Relaxed surfaces of SrPtSi3 (I4mm)

Miller indices refer to the conventional cell with roughly a = 4.3 Å, c = 9.9 Å. A slab's termination, or an adsorbate's site, needn't be the most stable one. Unless it was free, the lattice is the bulk crystal's, which may come from another functional.

A (100) slab (6 Pt, 18 Si and 6 Sr atoms), relaxed in r2SCAN:
30
Lattice="4.3202 0 0 0 9.9094 0 0 0 26.2004" pbc="T T F"
Si 2.16 7.331 7.628
Sr 0 9.877 7.653
Si 2.16 2.496 7.848
Si 0 6.005 7.759
Pt 0 3.585 7.895
Si 2.16 0.995 9.829
Pt 2.16 8.462 9.841
Si 0 2.354 9.887
Sr 2.16 4.97 9.935
Si 0 7.363 9.864
Pt 0 3.49 12.032
Si 0 5.952 12.035
Si 2.16 7.352 12.004
Sr 0 9.894 12.009
Si 2.16 2.381 12.061
Si 0 7.336 14.139
Si 2.16 0.998 14.166
Si 0 2.398 14.196
Sr 2.16 4.939 14.192
Pt 2.16 8.444 14.169
Sr 0 0.015 16.265
Si 2.16 2.409 16.336
Si 2.16 7.309 16.314
Pt 0 3.507 16.36
Si 0 5.949 16.371
Pt 2.16 8.54 18.306
Si 2.16 1.05 18.441
Si 0 7.451 18.353
Sr 2.16 4.922 18.548
Si 0 2.376 18.572

A (110) slab (10 Pt, 30 Si and 10 Sr atoms), relaxed in r2SCAN:
50
Lattice="6.1096 0 0 0 9.9094 0 0 0 30.6741" pbc="T T F"
Si 1.214 7.398 8.006
Si 4.896 7.398 8.006
Sr 3.055 0.068 9.09
Sr 0 4.73 9.153
Pt 3.055 6.353 9.202
Si 0 9.009 9.237
Si 3.055 3.971 9.384
Pt 0 1.394 9.598
Si 1.507 7.519 10.713
Si 4.602 7.519 10.713
Si 1.622 2.629 10.751
Si 4.488 2.629 10.751
Pt 0 6.413 12.241
Si 3.055 8.884 12.171
Sr 0 0.014 12.325
Pt 3.055 1.445 12.275
Si 0 3.985 12.277
Sr 3.055 5.004 12.366
Si 1.525 2.565 13.809
Si 4.585 2.565 13.809
Si 1.533 7.498 13.802
Si 4.577 7.498 13.802
Sr 3.055 0.011 15.302
Pt 0 1.449 15.328
Si 3.055 3.938 15.348
Pt 3.055 6.403 15.347
Si 0 8.892 15.326
Sr 0 4.965 15.372
Si 1.522 2.543 16.872
Si 4.588 2.543 16.872
Si 1.53 7.52 16.865
Si 4.58 7.52 16.865
Sr 0 0.049 18.308
Sr 3.055 4.969 18.349
Pt 3.055 1.458 18.433
Pt 0 6.4 18.399
Si 3.055 8.94 18.397
Si 0 3.929 18.503
Si 1.433 7.584 19.923
Si 4.677 7.584 19.923
Si 1.548 2.565 19.962
Si 4.562 2.565 19.962
Pt 3.055 6.349 21.076
Si 0 8.925 21.29
Si 3.055 4.055 21.438
Pt 0 1.398 21.472
Sr 3.055 9.685 21.521
Sr 0 5.023 21.584
Si 1.841 2.443 22.668
Si 4.269 2.443 22.668

A (101) slab (8 Pt, 24 Si and 8 Sr atoms), relaxed in r2SCAN with the first 18 atoms held:
40
Lattice="5.8207 0 0 -2.6143 8.0234 0 0 0 31.2407" pbc="T T F"
Si 1.244 1.829 12.622
Si 2.847 5.841 12.622
Pt 2.995 3.456 13.067
Pt -1.223 7.467 13.067
Si -0.739 2.622 14.047
Si 0.864 6.633 14.047
Si 5.461 0.144 14.602
Si 1.244 4.155 14.602
Sr 2.612 1.283 15.62
Sr -1.606 5.294 15.62
Si -0.36 2.47 16.582
Si 1.244 6.482 16.582
Pt 5.609 0.085 17.028
Pt 1.392 4.096 17.028
Si 3.479 3.262 18.007
Si -0.739 7.274 18.007
Si 3.858 0.784 18.562
Si -0.36 4.796 18.562
Sr 5.738 0.035 7.843
Si 2.828 1.218 8.769
Si -1.41 5.195 8.854
Pt 0.323 6.86 9.233
Pt 4.58 2.82 9.257
Si 0.902 2.05 10.002
Si 2.39 5.951 10.002
Si 2.802 3.578 10.618
Si -1.465 7.455 10.664
Sr 4.214 0.646 11.679
Sr 0.012 4.641 11.708
Sr 0.997 1.942 19.518
Sr 2.616 5.919 19.531
Si -0.359 7.122 20.51
Si 3.896 3.101 20.617
Pt 4.008 0.721 20.984
Pt -0.2 4.741 20.998
Si -2.285 7.94 21.85
Si 1.894 3.849 21.887
Si 2.208 1.437 22.477
Si 3.841 5.444 22.533
Sr 0.956 6.604 23.379

A (103) slab (6 Pt, 18 Si and 6 Sr atoms), relaxed in r2SCAN with the first 10 atoms held:
30
Lattice="4.3202 0 0 -2.1601 8.1574 0 0 0 29.8322" pbc="T T F"
Si 0 2.753 12.948
Si 0 0.194 13.158
Sr 0 6.017 13.661
Pt 2.16 3.43 13.834
Si 2.16 1.037 14.26
Si 2.16 7.478 15.572
Si 2.16 4.92 15.782
Sr 0 2.585 16.285
Pt 0 8.156 16.458
Si 0 5.762 16.884
Si 2.161 1.32 7.881
Si 0.001 7.113 7.88
Sr 2.16 4.677 8.288
Pt 0.001 2.086 8.736
Si 2.16 7.866 8.967
Si 0.001 6.232 10.292
Si 0 3.704 10.486
Sr 2.161 1.291 11.082
Pt 2.161 6.867 11.211
Si 2.16 4.473 11.621
Si 2.16 4.043 18.235
Si 2.16 1.481 18.427
Sr 2.16 7.317 18.829
Pt 0 4.763 19.121
Si 0 2.379 19.466
Si 2.161 0.605 20.856
Si -0.001 6.314 20.989
Pt 0.001 1.225 21.527
Sr 2.16 3.897 21.57
Si 2.155 7.082 22.184

A (112) slab (6 Pt, 18 Si and 6 Sr atoms), relaxed in r2SCAN with the first 10 atoms held:
30
Lattice="5.8207 0 0 0 6.1096 0 0 0 29.6883" pbc="T T F"
Pt 5.609 0 12.901
Si 3.858 1.527 13.615
Si 3.858 4.582 13.615
Sr 1.008 3.055 13.653
Si 1.875 0 14.187
Pt 4.006 3.055 15.501
Si 2.255 1.527 16.216
Si 2.255 4.582 16.216
Sr 5.226 0 16.253
Si 0.272 3.055 16.788
Pt 2.891 0 8.058
Sr 4.082 3.055 8.321
Si 1.085 1.409 8.518
Si 1.085 4.701 8.518
Si 5.027 0 8.951
Pt 1.361 3.055 10.296
Si 5.432 1.533 11.016
Si 5.432 4.576 11.016
Sr 2.604 0 11.129
Si 3.493 3.055 11.524
Pt 2.366 0 18.104
Sr 3.637 3.055 18.734
Si 0.642 1.509 18.853
Si 0.642 4.601 18.853
Si 4.411 0 19.431
Pt 0.874 3.055 20.726
Si 4.878 1.561 21.357
Si 4.878 4.549 21.357
Sr 2.002 0 21.586
Si 3.033 3.055 21.78
